Relaxed point defects in BiBaSr2IBr2 (P4/mmm)

Each is one defect in a periodic cell, named by the atoms that it adds and removes. Nearby atoms may have rearranged, and its site needn't be the most stable one. Unless it was free, the lattice is the bulk crystal's, which may come from another functional.

One interstitial H atom (Ba8Bi8Br16HI8Sr16, charge +1), loosely relaxed in r2SCAN:
57
Lattice="0 0 -13.4374 0 13.3525 -6.7187 13.3525 0 -6.7187" pbc="T T T"
Ba 13.346 13.309 -23.558
I 10.063 10.09 -20.254
Sr 13.328 3.348 -20.217
Bi 13.347 6.649 -20.198
Sr 6.669 10.031 -20.205
Sr 9.998 6.707 -20.144
Bi 13.275 13.345 -20.111
Br 10.05 13.35 -17.147
Br 3.319 6.705 -16.864
Br 10 6.721 -16.892
Br 6.675 10.043 -16.853
Br 13.318 10.068 -16.914
Br 9.982 0.016 -16.804
Br 13.326 3.3 -16.762
Br 6.638 3.353 -16.833
Ba 6.665 6.696 -16.828
Ba 13.321 6.654 -16.836
Br 0.013 10.035 -16.779
Br 3.326 13.327 -16.773
Sr 9.834 0.072 -13.588
I 9.998 3.379 -13.617
Sr 13.337 10.019 -13.574
Bi 6.585 0.024 -13.497
Sr 6.637 3.373 -13.519
Sr 13.32 3.444 -13.473
Bi 6.66 6.697 -13.481
Bi 13.332 6.724 -13.478
Sr 0.029 9.893 -13.534
Sr 6.676 10.019 -13.507
I 10.014 10.053 -13.501
Sr 3.298 0.016 -13.443
I 3.301 3.341 -13.411
Sr 3.34 6.678 -13.403
Sr 9.983 6.716 -13.39
I 3.325 10.044 -13.404
Ba 6.723 0.026 -10.141
Br 6.665 3.363 -10.115
Br 13.315 3.355 -10.121
Br 3.303 6.682 -10.139
Ba 6.648 6.713 -10.128
Br 10.002 6.696 -10.141
Ba 13.346 6.7 -10.117
Br 6.675 10.054 -10.126
Ba 13.297 0.044 -10.024
H 1.019 0.993 -7.747
Sr 3.406 0.014 -6.763
Bi 6.69 0.018 -6.777
Sr 6.663 3.369 -6.814
I 10.007 3.356 -6.766
Bi 6.667 6.701 -6.764
I 3.312 10.041 -6.794
Bi 13.309 0.009 -6.72
I 3.305 3.341 -6.667
Sr 3.333 6.7 -6.689
Sr 9.977 0.03 -6.538
Br 3.249 0.027 -3.436
Ba 6.552 0.026 -3.409

One interstitial H atom (Ba8Bi8Br16HI8Sr16, charge -1), loosely relaxed in r2SCAN:
57
Lattice="0 0 -13.4374 0 13.3525 -6.7187 13.3525 0 -6.7187" pbc="T T T"
I 10.104 3.303 -20.152
Bi 6.683 6.682 -20.154
Sr 6.627 10.035 -20.15
I 9.983 9.98 -20.192
Sr 13.343 9.999 -20.228
Sr 10.002 13.346 -20.213
Bi 13.338 13.335 -20.245
Sr 10.036 6.624 -20.143
I 3.311 10.105 -20.13
Br 10.057 13.341 -17
Br 13.348 10.045 -16.921
Br 10.006 0.007 -16.758
Br 6.764 3.345 -16.847
Ba 6.67 6.67 -16.793
Br 9.996 6.714 -16.784
Br 3.345 6.768 -16.843
Ba 13.331 6.786 -16.787
Br 0.01 10.012 -16.792
Br 6.714 9.996 -16.784
Ba 6.818 13.335 -16.776
Br 12.917 3.476 -16.603
Br 3.503 12.907 -16.603
I 3.406 3.408 -14.27
Bi 13.203 13.219 -13.539
Bi 6.573 0.02 -13.419
Sr 6.643 3.337 -13.444
I 9.976 3.348 -13.433
Sr 13.342 3.328 -13.422
Bi 0.017 6.58 -13.413
Sr 3.331 6.645 -13.448
Bi 6.672 6.673 -13.432
Sr 10.014 6.661 -13.429
I 3.334 9.978 -13.369
Sr 6.657 10.014 -13.44
I 9.983 9.984 -13.375
Sr 3.331 13.345 -13.422
Bi 6.692 13.351 -13.417
Sr 13.334 10 -13.33
Sr 9.993 13.331 -13.212
Sr 3.163 0.277 -12.97
Sr 0.269 3.167 -12.997
H 1.778 1.774 -11.703
Ba 0.215 0.19 -10.165
Br 6.652 3.336 -10.093
Br 3.333 6.648 -10.085
Br 10.014 6.647 -10.065
Ba 6.673 6.678 -10.076
Br 6.65 10.018 -10.061
I 3.363 3.37 -6.885
Sr 6.726 3.332 -6.709
Bi 0.001 6.687 -6.694
Sr 3.334 6.73 -6.705
Br 3.311 0.021 -3.542
Br 0.007 3.316 -3.526
Ba 0.022 0.021 -3.429
Ba 6.578 0.011 -3.335
Ba 0.007 6.591 -3.326

One interstitial H atom (Ba8Bi8Br16HI8Sr16, atomic moments summing to 0.5 μB), relaxed in r2SCAN:
57
Lattice="0 0 -13.4374 0 13.3525 -6.7187 13.3525 0 -6.7187" pbc="T T T"
Br 13.344 10.016 -23.536
Sr 13.323 9.943 -20.289
I 9.983 10.017 -20.289
Sr 13.331 3.343 -20.217
Bi 13.335 6.672 -20.212
Sr 6.643 10.033 -20.208
Sr 10 6.682 -20.14
Bi 13.232 13.26 -20.087
Br 13.228 3.4 -16.92
Br 3.322 6.746 -16.852
Br 9.995 6.703 -16.9
Ba 13.331 6.751 -16.856
Br 3.388 13.266 -16.923
Br 9.977 0.019 -16.789
Br 6.691 3.36 -16.808
Ba 6.667 6.693 -16.838
Br 6.659 10.031 -16.85
Br 13.314 10.045 -16.793
Sr 3.287 0.02 -13.501
Bi 6.614 0.018 -13.489
Sr 9.903 0.011 -13.498
I 10.046 3.342 -13.52
Sr 6.673 3.355 -13.507
Bi 13.349 6.646 -13.492
Bi 6.665 6.695 -13.486
Sr 6.634 10.037 -13.494
I 9.978 10.029 -13.497
I 3.294 10.084 -13.492
I 3.325 3.365 -13.397
Sr 3.321 6.712 -13.433
Sr 10.008 6.674 -13.408
Sr 13.32 10.006 -13.441
Bi 13.29 13.347 -13.407
Br 10.001 0.011 -10.296
Br 3.315 6.695 -10.177
Br 9.993 6.674 -10.17
Ba 6.732 0.013 -10.131
Ba 0.07 0.064 -10.058
Br 6.649 3.361 -10.106
Ba 13.335 6.607 -10.123
Ba 6.648 6.705 -10.125
Br 6.634 10.043 -10.136
Ba 13.286 0.005 -10.021
Br 13.343 3.31 -10.001
H 1.292 1.298 -7.995
Sr 3.252 0.13 -6.976
Sr 0.096 3.277 -6.992
Bi 6.627 0.026 -6.775
I 9.986 3.339 -6.773
Sr 6.662 3.359 -6.796
Bi 6.66 6.696 -6.769
I 3.306 10.029 -6.817
Sr 3.323 6.707 -6.673
Sr 9.967 0.009 -6.51
I 3.37 3.399 -6.307
Ba 6.531 0.029 -3.411
Br 3.247 0.037 -3.305
